Relaxed structures: Im-3m Na(110) on P42/mnm GeO2(110)

3 cells of Na(110) on 2 of GeO2(110), with [1-10] along [001]; the film is strained by −0.9% and −2.8% in the plane and +1.4% along its normal. The learned potential PET-MAD placed the film on the substrate, for up to three pairs of terminations. DFT then relaxed up to 6 Å on each side of the interface, with the rest of the substrate held and the rest of the film rigid, and the same atoms of each slab alone.

The interface (Ge24Na12O48), relaxed in r2SCAN+rVV10:
84
Lattice="-5.7505 0 0 -2.8753 -6.2219 0 0 0 43.2" pbc="T T F"
O -5.753 -6.219 7.199
O -2.878 -6.219 7.199
O -7.189 -4.265 8.297
O -4.313 -4.265 8.297
O -4.315 -1.963 8.288
O -1.44 -1.963 8.288
Ge -4.315 -0.002 8.274
Ge -1.44 -0.002 8.274
Ge -5.752 -3.113 8.584
Ge -2.877 -3.113 8.584
O -5.75 -0.005 9.639
O -2.875 -0.005 9.639
O -5.751 -3.111 10.381
O -2.876 -3.111 10.381
Ge -2.876 -0.001 11.511
Ge 0 -0.001 11.511
O -7.189 -4.999 11.565
O -4.313 -4.999 11.565
Ge -4.313 -3.112 11.62
Ge -1.438 -3.112 11.62
O -4.313 -1.225 11.569
O -1.438 -1.225 11.569
O -5.75 -3.111 12.777
O -2.875 -3.111 12.777
O -2.875 0 13.467
O 0 0 13.467
O -7.188 -4.321 14.678
O -4.313 -4.321 14.678
Ge -5.75 -3.111 14.678
Ge -2.875 -3.111 14.678
O -4.313 -1.901 14.678
O -1.438 -1.901 14.678
Ge -4.313 0 14.678
Ge -1.438 0 14.678
O -2.875 0 15.888
O 0 0 15.888
O -5.75 -3.111 16.578
O -2.875 -3.111 16.578
O -7.188 -5.012 17.788
O -4.313 -5.012 17.788
Ge -4.313 -3.111 17.788
Ge -1.438 -3.111 17.788
O -4.313 -1.21 17.788
O -1.438 -1.21 17.788
Ge -2.875 0 17.788
Ge 0 0 17.788
O -5.75 -3.111 18.999
O -2.875 -3.111 18.999
O -2.875 0 19.689
O 0 0 19.689
Ge -7.142 -6.22 20.901
O -7.197 -4.31 20.932
O -4.303 -4.31 20.935
Ge -5.751 -3.122 20.914
Ge -2.874 -3.097 20.914
O -4.322 -1.91 20.935
O -1.428 -1.909 20.931
Ge -1.484 0 20.901
O -2.875 -6.221 22.063
O -2.875 0 22.107
O -5.755 -3.13 22.882
O -2.869 -3.089 22.882
Ge -2.875 -6.22 23.806
Ge -4.312 -3.109 24.068
Ge -1.437 -3.109 24.125
O -7.273 -5.023 24.231
O -4.225 -5.027 24.234
O -4.4 -1.192 24.235
O -1.351 -1.196 24.232
Ge -5.75 -6.22 24.758
O -5.716 -3.191 25.382
O -2.909 -3.028 25.382
Na -4.232 -4.663 26.558
Na -4.393 -1.555 26.558
Na -1.437 -3.108 27.045
Na -7.218 -5.221 29.946
Na -1.45 -0.983 29.941
Na -4.333 -3.101 30.071
Na -4.363 -5.175 33.018
Na -1.487 -3.101 33.018
Na -4.363 -1.027 33.018
Na -7.238 -5.171 36.014
Na -4.362 -3.097 36.014
Na -1.487 -1.023 36.014

The strained slab of Im-3m Na(110) alone (Na12), relaxed in r2SCAN+rVV10:
12
Lattice="-5.7505 0 0 -2.8753 -6.2219 0 0 0 22.4" pbc="T T F"
Na -4.369 -5.175 6.752
Na -1.494 -3.101 6.752
Na -4.369 -1.027 6.752
Na -7.251 -5.176 9.687
Na -4.376 -3.102 9.687
Na -1.501 -1.028 9.687
Na -4.377 -5.174 12.652
Na -1.501 -3.1 12.652
Na -4.377 -1.026 12.652
Na -7.252 -5.17 15.648
Na -4.377 -3.096 15.648
Na -1.501 -1.022 15.648
